Computed properties of CaLaCuAsP (Cm)

CaLaCuAsP was modelled from MgLaCuP2 (P3m1; itself a constructed crystal) by replacing 50% of the P by As in an ordered pattern, then replacing Mg by Ca.

How was it computed?
PBEsol: plane-wave DFT (GPAW), gave the structure
HSE06: hybrid DFT (VASP), at the PBEsol geometry
PET-OMAD-S: machine-learned potential, relaxed for itself
r2SCAN: meta-GGA DFT (VASP), relaxed for itself

Computing times, on virtual CPUs of a shared Intel Xeon server
Method | k-points | One run
PBEsol (GPAW) | 4×4×4 | 8.4 min on 8 CPUs
r2SCAN (VASP) | 4×4×4 | not given
HSE06 (VASP) | 2×2×2 | not given
HSEsol (VASP) | 2×2×2 | not given
PET-OMAD-S | n/a | under 1 s on 1 CPU
One run is the wall time to compute the 15-atom cell from scratch, at fixed geometry with those k-points, plus any analysis of its bands, orbitals and charges, which differs between methods.

The formation energy's elemental references include orthorhombic P.

Where are the atoms?
The crystal is monoclinic (Cm). Its primitive cell in fractional coordinates:
a, b, c = 7.848, 7.304, 7.304 Å; α, β, γ = 60.01°, 89.98°, 90.02°
Ca 0.3965 0.3334 0.0102
Ca 0.4044 0.677 0.323
Ca 0.3965 0.9898 0.6666
As 0.7606 0.3332 0.9997
As 0.7606 0.0003 0.6668
As 0.223 0.3347 0.6653
P 0.7665 0.6664 0.3336
P 0.211 0.6667 0.0012
P 0.211 0.9988 0.3333
Cu 0.7257 0.3461 0.6539
Cu 0.7293 0.6665 0.0124
Cu 0.7293 0.9876 0.3335
La 0.993 0.9972 0.0028
La 0.9927 0.3348 0.3323
La 0.9927 0.6677 0.6652

What is known of its stability?
At 0 K, PET-OMAD-S finds almost no stiffness against one strain.

What does the calculation predict?
Method | Band gap (eV) | Formation energy (eV/atom) | Volume per atom (Å³)
PBEsol | 0.03 | −0.999 | 24.17
HSE06 | 0.61 | n/a | n/a
PET-OMAD-S | n/a | −0.996 | 24.11
r2SCAN | 0.28 | n/a | 24.96